Relaxed point defects in Zn2SbInN4 (I-4)

Each is one defect in a periodic cell, named by the atoms that it adds and removes. Nearby atoms may have rearranged, and its site needn't be the most stable one. Unless it was free, the lattice is the bulk crystal's, which may come from another functional.

O in place of one N atom (In8N31OSb8Zn16, charge -1), loosely relaxed in r2SCAN+rVV10:
64
Lattice="-9.4584 0 0 0 -9.4584 0 -4.7292 -4.7292 9.5752" pbc="T T T"
Sb -7.048 -7.175 0.103
N -3.529 -8.209 1.146
N -1.147 -5.969 1.148
N -5.777 -5.914 1.116
N -8.275 -3.467 1.145
N -3.608 -3.498 1.144
N -1.195 -1.34 1.144
N -5.898 -1.217 1.147
O -8.895 -8.661 1.55
In -7.156 -9.445 2.379
In -2.282 -9.45 2.38
Zn -4.71 -7.078 2.374
In -7.042 -4.738 2.358
In -2.379 -4.726 2.391
Zn -9.434 -2.359 2.398
Zn -4.729 -2.342 2.387
Zn -9.557 -7.074 2.478
N -3.587 -10.653 3.617
N -5.85 -8.25 3.61
N -8.323 -5.942 3.606
N -10.57 -3.524 3.628
N -5.835 -3.513 3.639
N -8.326 -10.7 3.693
N -3.604 -5.936 3.663
N -10.646 -8.23 3.752
Zn -11.812 -11.815 4.779
Sb -9.453 -9.457 4.79
Sb -4.719 -9.459 4.764
Zn -7.078 -7.09 4.773
Sb -9.438 -4.721 4.767
Sb -4.719 -4.712 4.792
Zn -7.07 -2.373 4.806
Zn -11.852 -7.074 4.852
N -10.657 -10.573 5.934
N -5.894 -10.591 5.93
N -8.225 -8.342 5.928
N -10.646 -5.818 5.928
N -5.929 -5.84 5.929
N -8.231 -3.632 5.926
N -3.501 -3.608 5.936
N -3.539 -8.352 5.952
In -9.44 -11.814 7.167
In -4.657 -11.797 7.217
Zn -11.812 -9.476 7.194
Zn -7.052 -9.467 7.152
In -9.439 -7.077 7.154
In -4.733 -7.097 7.185
Zn -11.777 -4.689 7.196
Zn -7.085 -4.727 7.181
N -10.634 -13.022 8.396
N -5.958 -13.024 8.412
N -8.17 -10.605 8.397
N -10.696 -8.269 8.401
N -5.958 -8.328 8.429
N -12.93 -5.866 8.418
N -8.19 -5.901 8.424
N -12.853 -10.627 8.469
Zn -9.446 -9.453 9.529
Zn -4.824 -4.832 9.532
Zn -9.437 -14.174 9.558
Sb -7.074 -11.815 9.56
Zn -14.129 -9.481 9.569
Sb -11.809 -7.08 9.566
Sb -7.114 -7.149 9.568

O in place of one N atom (In16N63OSb16Zn32, charge +1), relaxed in r2SCAN+rVV10:
128
Lattice="9.4584 9.4584 0 -9.4584 9.4584 0 0 9.4584 9.5752" pbc="T T T"
Zn -4.73 4.729 0
Zn -0.005 4.742 0.003
Sb -2.364 7.097 0.001
Zn -4.716 9.459 0.001
Zn 0.001 9.461 0
Sb -2.363 11.823 -0.001
Sb 2.365 11.823 0.003
Sb 7.087 11.82 0.004
Zn 0 14.186 0
N -1.142 3.472 1.143
N -3.577 5.982 1.146
N 1.154 5.981 1.145
N -5.893 8.222 1.134
N -1.155 8.213 1.145
N 3.576 8.209 1.144
O -8.233 10.741 1.122
N -3.577 10.712 1.147
N 1.155 10.709 1.149
N 5.884 10.707 1.15
N -1.154 12.939 1.144
N 3.577 12.94 1.144
N -1.158 17.666 1.148
N -5.896 12.939 1.161
N -3.575 15.434 1.155
N 1.155 15.437 1.15
In -2.371 4.737 2.393
In 2.357 4.753 2.405
Zn -4.728 7.095 2.393
Zn -0.001 7.097 2.392
Zn 4.726 7.094 2.395
In 7.079 9.448 2.395
In -2.362 9.462 2.393
In 2.364 9.458 2.392
Zn -4.719 11.821 2.398
Zn 0 11.823 2.393
Zn 4.726 11.824 2.394
In -2.361 14.182 2.397
In 2.365 14.18 2.395
Zn -0.005 16.544 2.393
In 2.398 18.877 2.43
Zn 9.386 11.886 2.461
N -1.115 5.94 3.64
N 1.116 8.247 3.64
N -3.617 8.255 3.638
N -5.851 10.675 3.635
N -1.116 10.671 3.643
N 3.613 10.668 3.641
N -8.34 12.978 3.639
N -3.616 12.978 3.641
N 1.113 12.978 3.643
N 5.845 12.98 3.639
N -5.843 15.4 3.646
N -1.117 15.399 3.642
N 3.611 15.401 3.638
N -3.618 17.702 3.645
N 1.104 17.714 3.632
N -1.115 20.113 3.634
Zn -2.366 7.096 4.786
Zn 2.365 7.097 4.788
Sb -4.723 9.461 4.792
Sb 0 9.457 4.783
Sb 4.724 9.455 4.786
Zn -7.093 11.827 4.793
Zn -2.364 11.825 4.786
Zn 2.366 11.824 4.785
Zn 7.092 11.825 4.787
Sb -4.728 14.187 4.79
Sb 0 14.189 4.786
Sb 4.728 14.191 4.784
Sb 9.454 14.192 4.792
Zn -2.365 16.551 4.788
Zn 2.366 16.551 4.789
Sb -0.001 18.918 4.798
N -1.209 8.345 5.936
N -3.519 10.581 5.936
N 1.212 10.573 5.931
N -5.939 13.074 5.936
N -1.211 13.077 5.935
N 3.521 13.072 5.937
N -8.246 15.303 5.931
N -3.517 15.303 5.933
N 1.207 15.308 5.932
N 5.938 15.304 5.931
N -5.939 17.802 5.941
N -1.21 17.801 5.935
N 3.519 17.806 5.933
N -3.514 20.026 5.926
N 1.212 20.035 5.931
N -1.208 22.528 5.936
Zn 2.36 9.455 7.171
In -0.007 11.818 7.161
In 4.748 11.825 7.163
Zn -2.365 14.189 7.181
Zn 2.366 14.196 7.171
Zn 7.091 14.187 7.18
In 9.454 16.546 7.174
In -4.724 16.551 7.18
In -0.002 16.551 7.185
In 4.726 16.55 7.179
Zn -2.364 18.916 7.183
Zn 2.365 18.918 7.183
Zn 7.09 18.914 7.179
In 0.004 21.282 7.187
In 4.724 21.283 7.186
Zn 2.364 23.643 7.182
N -1.239 10.62 8.435
N -3.475 13.032 8.432
N 1.234 13.028 8.431
N -5.979 15.346 8.427
N -1.252 15.342 8.431
N 3.476 15.338 8.43
N -8.208 17.771 8.434
N -3.481 17.764 8.429
N 1.247 17.764 8.427
N 5.978 17.761 8.429
N -5.982 20.068 8.43
N -1.25 20.073 8.427
N 3.479 20.072 8.43
N -3.486 22.491 8.431
N 1.25 22.494 8.431
N -1.249 24.801 8.429
Sb 2.413 11.872 9.528
Zn 9.389 18.844 9.502
Zn 4.735 14.196 9.574
Sb 7.085 16.543 9.574
Sb 2.364 16.557 9.573
Zn 4.727 18.916 9.574
Sb 2.36 26.001 9.573
